Relaxed surfaces of ZnNaIn3Bi4 (P-43m)

Miller indices refer to the conventional cell with roughly a = 6.7 Å. A slab's termination, or an adsorbate's site, needn't be the most stable one. Unless it was free, the lattice is the bulk crystal's, which may come from another functional.

A (110) slab (12 Bi, 9 In, 3 Na and 3 Zn atoms), relaxed in r2SCAN+rVV10 with the first 9 atoms held:
27
Lattice="6.6909 0 0 0 9.4623 0 0 0 26.7937" pbc="T T F"
Bi 1.57 4.731 12.141
In 3.345 2.366 12.287
In 3.345 7.097 12.287
Bi 1.57 0 12.433
Zn 0 0 14.653
Bi 5.121 2.22 14.653
In 0 4.731 14.653
Na 3.345 4.731 14.653
Bi 5.121 7.243 14.653
Bi 1.345 4.731 7.226
Bi 1.558 0 7.357
In 2.938 2.519 8.11
In 2.938 6.944 8.11
Zn 0.274 4.731 9.718
In 0.038 0 9.886
Na 3.466 0 9.949
Bi 5.206 2.585 9.977
Bi 5.206 6.877 9.977
Bi 1.721 0 16.776
In 3.413 2.387 17.088
In 3.413 7.076 17.088
Bi 1.579 4.731 17.171
In 6.211 0 18.646
Zn 6.085 4.731 18.775
Bi 4.92 2.427 19.606
Bi 4.92 7.036 19.606
Na 2.856 0 19.865

A (100) slab (16 Bi, 12 In, 4 Na and 4 Zn atoms), relaxed in r2SCAN+rVV10:
36
Lattice="6.6909 0 0 0 13.3818 0 0 0 28.2018" pbc="T T F"
In 2.519 8.256 7.877
Bi 4.946 1.811 8.767
Bi 1.918 11.63 8.81
Bi 0.984 5.713 9.037
Bi 5.552 7.984 9.052
Zn 0.066 0.02 9.269
Na 3.08 3.602 10.457
In 3.43 0.087 10.692
In 6.467 3.429 10.748
In 3.244 6.808 10.809
Na 3.639 10.004 10.784
In 0.223 10.125 10.784
Bi 1.536 1.667 12.41
Bi 5.25 11.932 12.518
Bi 4.98 5.212 12.565
Bi 1.672 8.435 12.696
In 3.154 3.483 14.039
Zn 0.07 0.143 14.134
Zn 6.621 6.834 14.067
In 3.537 10.174 14.163
Bi 5.018 1.744 15.505
Bi 1.711 11.903 15.637
Bi 1.441 5.242 15.684
Bi 5.155 8.358 15.792
In 3.447 0.117 17.392
Na 3.052 3.313 17.418
In 6.468 3.434 17.418
In 3.261 6.778 17.509
In 0.224 10.12 17.454
Na 3.611 10.293 17.745
Zn 6.625 6.711 18.933
Bi 1.139 1.294 19.15
Bi 5.707 12.404 19.164
Bi 4.772 4.939 19.392
Bi 1.745 8.502 19.434
In 4.172 1.566 20.325

A (210) slab (16 Bi, 12 In, 4 Na and 4 Zn atoms), relaxed in r2SCAN+rVV10 with the first 16 atoms held:
36
Lattice="6.6909 0 0 0 14.9613 0 0 0 28.2852" pbc="T T F"
In 3.345 5.985 11.898
In 0 13.465 11.898
Na 3.345 13.465 11.898
Bi 1.57 8.275 12.508
Bi 5.121 0.886 12.693
Zn 0 2.992 13.395
In 3.345 10.473 13.395
Bi 5.121 5.098 14.096
Bi 1.57 12.671 14.281
In 3.345 0 14.891
In 0 7.481 14.891
Na 3.345 7.481 14.891
Bi 1.57 2.29 15.5
Bi 5.121 9.863 15.685
In 3.345 4.488 16.387
Zn 0 11.969 16.387
Bi 4.716 2.465 7.994
Na 2.704 4.916 8.548
Zn 6.527 0.896 8.978
Bi 1.625 14.052 9.439
Bi 4.854 6.972 9.558
In 6.067 4.379 9.707
In 3.261 1.402 10.364
Bi 4.946 11.187 10.965
Zn 6.079 8.816 11.07
Bi 1.649 3.649 11.368
Bi 5.233 14.133 17.055
Bi 1.463 6.633 17.357
In 2.822 9.285 17.449
Na 3.5 1.537 17.656
In 0.069 1.61 17.96
Bi 5.327 4.171 18.674
In 2.949 13.437 18.707
Bi 1.167 11.212 18.795
Bi 1.569 0.61 20.345
In 3.412 2.803 20.31

A (221) slab (20 Bi, 15 In, 5 Na and 5 Zn atoms), relaxed in r2SCAN+rVV10 with the first 16 atoms held:
45
Lattice="9.4623 0 0 4.7312 14.1935 0 0 0 25.9715" pbc="T T F"
Bi 4.731 5.471 11.141
Bi 9.462 5.374 11.416
Na 4.731 0 11.871
In 2.366 7.097 11.871
In 7.097 7.097 11.871
Bi 2.22 1.674 12.463
Bi 7.243 1.674 12.463
In 4.731 3.154 12.986
Zn 9.462 3.154 12.986
Bi 4.731 11.779 13.372
Bi 9.462 11.682 13.646
Na 4.731 6.308 14.101
In 7.097 13.405 14.101
In 11.828 13.405 14.101
Bi 7.243 7.982 14.693
Bi 11.682 7.982 14.693
Na 9.462 0.913 6.933
Bi 2.467 2.855 7.8
Bi 6.996 2.855 7.8
Bi 9.462 13.122 8.875
Zn 4.731 3.735 9.027
In 9.462 3.775 9.012
Na 9.462 7.688 9.013
Bi 4.731 13.023 9.321
In 2.35 0.563 9.666
In 7.112 0.563 9.666
Bi 6.997 9.379 10.048
Bi 11.928 9.379 10.048
Zn 4.731 10.723 10.82
In 9.462 10.87 10.805
In 4.731 9.49 15.292
Zn 9.462 9.593 15.435
Bi 9.462 3.398 15.768
In 2.158 5.289 15.791
In 7.304 5.289 15.791
Bi 4.731 3.808 15.945
Na 4.731 12.618 16.326
Zn 4.731 1.198 16.71
Bi 2.36 0.129 16.972
Bi 7.102 0.129 16.972
In 7.299 11.533 17.862
In 11.625 11.533 17.862
Bi 9.462 9.685 18.159
Bi 4.731 10.025 18.183
In 9.462 1.684 18.416
